Relaxed crystal structures

LaEu2UN4 (Fmm2), relaxed in r2SCAN:
{"group": "Fmm2", "cell": {"a": 7.225, "b": 10.178, "c": 7.218}, "sites": [["La", "4a", 0, 0, 0], ["Eu", "8b", 0.25, 0.25, 0.2475], ["U", "4a", 0, 0, 0.5046], ["N", "8c", 0, 0.2094, 0.4974], ["N", "8d", 0.233, 0, 0.7341]]}

LaEuON (P4/mmm), relaxed in r2SCAN:
{"group": "P4/mmm", "cell": {"a": 3.665, "c": 5.163}, "sites": [["La", "1a", 0, 0, 0], ["N", "1c", 0.5, 0.5, 0], ["Eu", "1d", 0.5, 0.5, 0.5], ["O", "1b", 0, 0, 0.5]]}

LaEuTi2O6 (Imm2), relaxed in r2SCAN:
{"group": "Imm2", "cell": {"a": 5.528, "b": 7.8, "c": 5.572}, "sites": [["La", "2a", 0, 0, 0.5], ["Eu", "2b", 0, 0.5, 0.4899], ["Ti", "4d", 0, 0.2505, -0.0054], ["O", "2a", 0, 0, 0.061], ["O", "2b", 0, 0.5, 0.9343], ["O", "8e", 0.2516, 0.2836, 0.2432]]}

LaEuY3N5 (R3m), relaxed in r2SCAN:
{"group": "R3m", "cell": {"a": 3.531, "c": 43.56}, "sites": [["La", "3a", 0, 0, 0], ["Y", "3a", 0, 0, 0.2004], ["Y", "3a", 0, 0, 0.402], ["Y", "3a", 0, 0, 0.598], ["Eu", "3a", 0, 0, 0.8012], ["N", "3a", 0, 0, 0.1003], ["N", "3a", 0, 0, 0.2967], ["N", "3a", 0, 0, 0.5019], ["N", "3a", 0, 0, 0.7031], ["N", "3a", 0, 0, 0.8992]]}

LaEuIr4 (F-43m), relaxed in r2SCAN:
{"group": "F-43m", "cell": {"a": 7.665}, "sites": [["La", "4a", 0, 0, 0], ["Eu", "4c", 0.25, 0.25, 0.25], ["Ir", "16e", 0.6248, 0.6248, 0.6248]]}

LaEuZr2N4 (R-3m), relaxed in r2SCAN:
{"group": "R-3m", "cell": {"a": 3.367, "c": 34.894}, "sites": [["La", "3a", 0, 0, 0], ["Eu", "3b", 0, 0, 0.5], ["Zr", "6c", 0, 0, 0.2485], ["N", "6c", 0, 0, 0.1194], ["N", "6c", 0, 0, 0.3834]]}

LaEuHf2N4 (R-3m), relaxed in r2SCAN:
{"group": "R-3m", "cell": {"a": 3.329, "c": 34.99}, "sites": [["La", "3a", 0, 0, 0], ["Eu", "3b", 0, 0, 0.5], ["Hf", "6c", 0, 0, 0.2485], ["N", "6c", 0, 0, 0.1188], ["N", "6c", 0, 0, 0.3843]]}

LaEuHf3N5 (R3m), relaxed in r2SCAN:
{"group": "R3m", "cell": {"a": 3.296, "c": 43.055}, "sites": [["La", "3a", 0, 0, 0], ["Hf", "3a", 0, 0, 0.2022], ["Hf", "3a", 0, 0, 0.4026], ["Hf", "3a", 0, 0, 0.5987], ["Eu", "3a", 0, 0, 0.8026], ["N", "3a", 0, 0, 0.0971], ["N", "3a", 0, 0, 0.29], ["N", "3a", 0, 0, 0.5102], ["N", "3a", 0, 0, 0.7084], ["N", "3a", 0, 0, 0.9001]]}

LaHf2N3 (P-3m1), no spin, relaxed in r2SCAN:
{"group": "P-3m1", "cell": {"a": 3.283, "c": 8.624}, "sites": [["La", "1a", 0, 0, 0], ["N", "2d", "1/3", "2/3", 0.218], ["Hf", "2d", "1/3", "2/3", 0.6582], ["N", "1b", 0, 0, 0.5]]}
